Relaxed structures: LaScO3/BaZrO3 on La0.5Y0.5LuO3(001)

Each layer is strained to the substrate's lattice, and an alloy is one ordered cell. In a superlattice, the layers' middles were held while the interfaces relaxed.

Bulk LaScO3, strained in its (001) plane, started from a⁻a⁻c⁺ tilts (LaScO3), relaxed in r2SCAN:
{"group": "Pnma", "cell": {"a": 5.834, "b": 7.988, "c": 5.834}, "sites": [["La", "4c", 0.0421, 0.75, 0.492], ["O", "4c", 0.0344, 0.25, 0.101], ["O", "8d", 0.204, 0.0521, 0.7059], ["Sc", "4a", 0, 0, 0]]}

Bulk LaScO3, strained in its (001) plane, started from a⁻a⁻c⁻ tilts (LaScO3), relaxed in r2SCAN:
{"group": "C2/c", "cell": {"a": 9.849, "b": 5.834, "c": 5.834, "beta": 125.64}, "sites": [["La", "4e", 0, 0.2435, 0.25], ["O", "4e", 0, 0.1641, 0.75], ["O", "8f", 0.2108, 0.4467, 0.6582], ["Sc", "4c", 0.25, 0.25, 0]]}

A superlattice of the two layers (11 Ba, 13 La, 72 O, 13 Sc and 11 Zr atoms), relaxed in r2SCAN:
120
Lattice="5.834 0 0 0 5.834 0 0 0.0001 49.3793" pbc="T T T"
Zr 5.791 0.035 0.037
Sc 2.961 2.961 0.03
O 4.128 1.207 0.17
O 4.653 4.128 0.168
O 0.166 0.016 2.128
O 2.757 2.939 2.14
Ba 5.83 2.902 2.161
Ba 2.925 5.812 2.16
O 4.505 1.575 4.199
Zr 2.904 2.909 4.237
O 4.25 4.497 4.201
O 1.605 1.3 4.332
O 1.307 4.222 4.335
Zr 0.013 5.826 4.276
O 5.798 0.003 6.391
O 2.952 2.919 6.391
Ba 5.828 2.907 6.387
Ba 2.923 5.824 6.387
Zr 0 0 8.515
O 4.215 1.298 8.515
O 1.298 1.619 8.515
Zr 2.917 2.917 8.515
O 4.536 4.215 8.515
O 1.619 4.536 8.515
O 0 0 10.644
Ba 2.917 0 10.644
Ba 0 2.917 10.644
O 2.917 2.917 10.644
Zr 0 0 12.773
O 1.619 1.298 12.773
O 4.536 1.619 12.773
Zr 2.917 2.917 12.773
O 1.298 4.215 12.773
O 4.215 4.536 12.773
O 0 0 14.902
Ba 2.917 0 14.902
Ba 0 2.917 14.902
O 2.917 2.917 14.902
Zr 0.003 0.004 17.028
O 1.3 1.617 17.008
Zr 2.907 2.922 17.027
O 1.609 4.534 16.998
O 4.23 1.32 17.055
O 4.515 4.236 17.055
Ba 5.832 2.934 19.118
Ba 2.912 0.015 19.159
O 2.827 2.911 19.159
O 0.067 5.816 19.162
O 4.586 1.673 21.109
Zr 5.814 0.01 21.296
Zr 2.931 2.934 21.294
O 4.106 4.628 21.276
O 1.255 4.184 21.368
O 1.692 1.206 21.496
O 3.163 2.711 23.344
O 5.45 0.025 23.358
Ba 0.015 2.946 23.417
La 3.005 0.193 23.484
O 1.854 4.709 25.041
O 1.297 1.65 25.225
Sc 2.911 2.903 25.439
Sc 0.091 5.791 25.433
O 4.164 1.181 25.713
O 4.66 4.109 25.795
O 0.579 0.136 27.434
La 5.821 2.65 27.407
O 2.356 3.152 27.424
La 2.984 5.599 27.376
O 4.135 1.195 28.962
O 4.652 4.095 29.001
Sc 2.936 2.925 29.412
Sc 0.006 5.82 29.413
O 1.212 1.725 29.809
O 1.724 4.637 29.848
La 2.871 0.244 31.406
O 3.514 2.708 31.408
La 0.055 3.16 31.397
O 5.243 5.635 31.41
O 1.201 1.727 32.986
O 1.716 4.644 32.986
Sc 0 0 33.402
Sc 2.917 2.917 33.402
O 4.118 1.19 33.819
O 4.633 4.107 33.819
O 0.589 0.201 35.399
La 5.787 2.671 35.399
O 2.328 3.118 35.399
La 2.964 5.588 35.399
O 4.118 1.19 36.98
O 4.633 4.107 36.98
Sc 0 0 37.397
Sc 2.917 2.917 37.397
O 1.201 1.727 37.813
O 1.716 4.644 37.813
La 2.87 0.246 39.394
O 3.506 2.716 39.394
La 0.047 3.163 39.394
O 5.245 5.633 39.394
O 1.204 1.73 40.974
O 1.713 4.646 40.973
Sc 0.001 0.005 41.386
Sc 2.916 2.923 41.389
O 4.124 1.202 41.813
O 4.628 4.12 41.815
O 0.594 0.21 43.382
La 5.784 2.677 43.388
O 2.325 3.128 43.385
La 2.97 5.595 43.39
O 4.111 1.185 44.985
O 4.651 4.1 44.992
Sc 0.02 0.003 45.367
Sc 2.902 2.93 45.386
O 1.191 1.74 45.801
O 1.73 4.666 45.796
La 2.886 0.268 47.392
O 3.456 2.743 47.366
La 0.007 3.151 47.391
O 5.304 5.679 47.366
O 1.247 1.668 49.019
O 1.658 4.612 49.023
